Relaxed structures: P63mc GaN(11-20) on P63mc AlN(11-20)

1 cell of GaN(11-20) on 1 of AlN(11-20), with [0001] along [0001]; the film is strained by −2.5% and −4.1% in the plane and +2.4% along its normal. The learned potential PET-MAD placed the film on the substrate, for up to three pairs of terminations. DFT then relaxed up to 6 Å on each side of the interface, with the rest of the substrate held and the rest of the film rigid, and the same atoms of each slab alone.

The interface (24 Al, 24 Ga and 48 N atoms), relaxed in r2SCAN+rVV10:
96
Lattice="4.9718 0 0 0 5.3721 0 0 0 50.4" pbc="T T F"
N 3.107 0.896 6.938
N 0.623 4.478 6.939
Al 4.869 0.734 7.109
Al 2.385 4.64 7.106
Al 2.488 1.804 8.421
Al 0.001 3.568 8.42
N 0.591 1.79 8.459
N 3.077 3.582 8.457
N 3.063 0.905 10.014
Al 4.963 0.891 10.033
N 0.577 4.468 10.014
Al 2.478 4.482 10.032
N 0.582 1.79 11.567
Al 2.478 1.794 11.569
N 3.068 3.582 11.566
Al 4.963 3.579 11.568
N 3.066 0.895 13.115
Al 4.963 0.895 13.115
N 0.58 4.477 13.115
Al 2.478 4.477 13.115
N 0.58 1.791 14.666
Al 2.478 1.791 14.666
N 3.066 3.581 14.666
Al 4.963 3.581 14.666
N 3.066 0.895 16.217
Al 4.963 0.895 16.217
N 0.58 4.477 16.217
Al 2.478 4.477 16.217
N 0.58 1.791 17.768
Al 2.478 1.791 17.768
N 3.066 3.581 17.768
Al 4.963 3.581 17.768
N 3.066 0.895 19.317
Al 4.963 0.895 19.318
N 0.581 4.477 19.317
Al 2.477 4.477 19.317
N 0.581 1.792 20.865
Al 2.478 1.791 20.869
N 3.067 3.581 20.865
Al 4.964 3.582 20.869
N 3.068 0.893 22.418
Al 4.961 0.894 22.415
N 0.582 4.48 22.418
Al 2.476 4.479 22.415
N 0.591 1.806 23.941
N 3.077 3.567 23.941
Al 2.47 1.796 23.962
Al 4.955 3.578 23.963
N 3.024 0.935 25.528
Ga 4.949 0.907 25.547
N 0.538 4.439 25.527
Ga 2.464 4.467 25.547
N 0.547 1.763 27.172
Ga 2.462 1.781 27.169
N 3.033 3.612 27.173
Ga 4.948 3.593 27.169
N 3.034 0.925 28.793
Ga 4.945 0.905 28.796
N 0.548 4.451 28.793
Ga 2.46 4.47 28.797
N 0.548 1.766 30.417
Ga 2.46 1.784 30.42
N 3.034 3.61 30.418
Ga 4.946 3.592 30.419
N 3.033 0.924 32.043
Ga 4.946 0.908 32.042
N 0.548 4.452 32.042
Ga 2.461 4.468 32.043
N 0.548 1.766 33.671
Ga 2.461 1.782 33.672
N 3.033 3.61 33.672
Ga 4.946 3.594 33.671
N 3.033 0.924 35.302
Ga 4.946 0.908 35.3
N 0.548 4.452 35.3
Ga 2.461 4.468 35.301
N 0.548 1.766 36.93
Ga 2.461 1.782 36.931
N 3.033 3.61 36.931
Ga 4.946 3.594 36.93
N 3.033 0.924 38.56
Ga 4.946 0.908 38.559
N 0.548 4.452 38.559
Ga 2.461 4.468 38.56
N 0.539 1.756 40.192
Ga 2.454 1.789 40.167
N 3.026 3.618 40.193
Ga 4.94 3.586 40.166
N 3.033 0.926 41.807
Ga 4.943 0.891 41.849
N 0.548 4.447 41.806
Ga 2.459 4.482 41.849
Ga 2.336 1.951 43.249
Ga 4.823 3.421 43.247
N 0.538 1.715 43.485
N 3.025 3.657 43.486

The strained slab of P63mc GaN(11-20) alone (24 Ga and 24 N atoms), relaxed in r2SCAN+rVV10:
48
Lattice="4.9718 0 0 0 5.3721 0 0 0 32" pbc="T T F"
N 3.028 0.966 7.004
N 0.542 4.412 7.003
Ga 4.831 0.749 7.221
Ga 2.345 4.629 7.221
Ga 2.465 1.796 8.635
Ga 4.951 3.582 8.635
N 0.555 1.765 8.678
N 3.041 3.613 8.678
N 3.032 0.935 10.297
Ga 4.944 0.901 10.316
N 0.546 4.444 10.296
Ga 2.459 4.478 10.316
N 0.551 1.768 11.93
Ga 2.463 1.785 11.925
N 3.037 3.612 11.93
Ga 4.949 3.595 11.925
N 3.035 0.926 13.553
Ga 4.948 0.91 13.552
N 0.55 4.454 13.552
Ga 2.463 4.47 13.553
N 0.55 1.768 15.181
Ga 2.463 1.784 15.182
N 3.035 3.612 15.183
Ga 4.948 3.596 15.181
N 3.035 0.926 16.812
Ga 4.948 0.91 16.811
N 0.55 4.454 16.811
Ga 2.463 4.47 16.812
N 0.55 1.768 18.44
Ga 2.463 1.784 18.441
N 3.035 3.612 18.441
Ga 4.948 3.596 18.44
N 3.035 0.926 20.07
Ga 4.948 0.91 20.069
N 0.55 4.454 20.069
Ga 2.463 4.47 20.07
N 0.541 1.758 21.702
Ga 2.456 1.791 21.677
N 3.028 3.621 21.703
Ga 4.942 3.588 21.677
N 3.035 0.929 23.317
N 0.55 4.449 23.317
Ga 4.945 0.894 23.359
Ga 2.461 4.484 23.36
Ga 2.338 1.953 24.759
Ga 4.825 3.423 24.757
N 0.54 1.718 24.996
N 3.027 3.659 24.996
